Relaxed structures: ZrGe2 on Ga2AsSb(001)

The contact is strained to fit the semiconductor's face, in one or more orientations, and the learned potential PET-MAD chose the terminations. DFT then relaxed each cell, with the semiconductor's middle held.

A periodic cell with two interfaces (As22Ga32Ge30Sb16Zr21), relaxed in r2SCAN:
121
Lattice="8.3514 0 0 0 8.3514 0 0.8336 2.4962 38.8392" pbc="T T T"
As 2.088 0 0
As 6.264 0 0
As 2.088 4.176 0
As 6.264 4.176 0
Ga 2.088 2.088 1.374
Ga 6.264 2.088 1.374
Ga 2.088 6.264 1.374
Ga 6.264 6.264 1.374
Sb 4.176 2.088 2.953
Sb 8.351 2.088 2.953
Sb 4.176 6.264 2.953
Sb 8.351 6.264 2.953
Ga 4.176 4.176 4.532
Ga 8.351 4.176 4.532
Ga 4.176 8.351 4.532
Ga 8.351 8.351 4.532
As 2.088 4.176 5.905
As 6.264 4.176 5.905
As 2.088 8.351 5.905
As 6.264 8.351 5.905
Ga 2.044 2.089 7.321
Ga 6.219 2.096 7.255
Ga 2.131 6.261 7.319
Ga 6.31 6.254 7.253
Sb 4.175 1.962 8.91
Sb 8.352 6.374 8.909
Sb 8.224 2.126 8.986
Sb 4.306 6.21 8.981
Ga 3.343 4.072 10.373
Zr 6.267 4.173 10.372
Ga 0.84 4.264 10.372
Ga 4.217 8.217 10.71
Ga 8.326 8.463 10.712
As 6.269 8.345 12.274
As 4.61 3.411 12.441
As 7.931 4.93 12.44
As 1.262 1.621 12.489
As 2.929 6.722 12.485
Zr 7.1 2.468 13.422
Zr 2.095 4.17 13.426
Zr 5.441 5.872 13.421
Zr 0.463 7.531 13.448
Zr 3.726 9.162 13.45
Ge 5.431 1.669 15.598
Ge 2.922 2.51 15.609
Ge 0.42 3.325 15.603
Ge 6.271 4.17 15.597
Ge 3.77 5.013 15.604
Ge 1.269 5.829 15.609
Ge 7.111 6.67 15.597
Ge 4.615 7.524 15.614
Ge 2.095 8.346 15.623
Ge 7.926 9.166 15.613
Zr 1.256 1.669 17.806
Zr 4.6 3.339 17.811
Zr 7.944 5 17.811
Zr 2.934 6.67 17.809
Zr 6.269 8.344 17.812
Ge 7.103 2.499 18.594
Ge 2.095 4.169 18.604
Ge 5.439 5.838 18.594
Ge 0.426 7.509 18.594
Ge 3.764 9.183 18.596
Ge 5.436 1.667 20.333
Ge 8.775 3.33 20.334
Ge 3.769 5.005 20.336
Ge 7.108 6.672 20.33
Ge 2.094 8.344 20.331
Zr 2.929 2.499 21.111
Zr 6.275 4.169 21.117
Zr 1.256 5.836 21.12
Zr 4.609 7.513 21.119
Zr 7.935 9.178 21.116
Ge 1.253 1.664 23.321
Ge 7.106 2.498 23.321
Ge 4.607 3.333 23.321
Ge 2.107 4.155 23.325
Ge 7.948 5.001 23.328
Ge 5.447 5.849 23.323
Ge 2.931 6.674 23.3
Ge 8.764 7.498 23.323
Ge 6.265 8.347 23.326
Ge 3.755 9.194 23.324
Zr 5.432 1.677 25.508
Zr 8.778 3.319 25.508
Zr 3.789 5.038 25.467
Zr 7.106 6.674 25.549
Zr 2.073 8.31 25.467
As 6.328 4.178 26.434
As 1.369 5.807 26.437
As 4.491 7.54 26.437
As 7.882 9.17 26.435
As 2.929 2.498 26.715
Ga 2.62 4.509 28.315
Ga 3.225 8.836 28.314
Ga 6.905 5.367 28.503
Ga 7.293 7.977 28.501
Sb 4.792 4.727 29.931
Sb 1.052 8.62 29.932
Sb 8.961 4.482 29.972
Sb 5.236 8.864 29.97
Ga 0.815 2.384 31.528
Ga 5.028 2.61 31.527
Ga 0.881 6.582 31.555
Ga 4.962 6.764 31.555
As 2.921 2.496 32.934
As 7.097 2.496 32.934
As 2.921 6.672 32.934
As 7.097 6.672 32.934
Ga 2.921 4.584 34.308
Ga 7.097 4.584 34.308
Ga 2.921 8.76 34.308
Ga 7.097 8.76 34.308
Sb 0.834 4.584 35.887
Sb 5.009 4.584 35.887
Sb 0.834 8.76 35.887
Sb 5.009 8.76 35.887
Ga 0.834 2.496 37.465
Ga 5.009 2.496 37.465
Ga 0.834 6.672 37.465
Ga 5.009 6.672 37.465
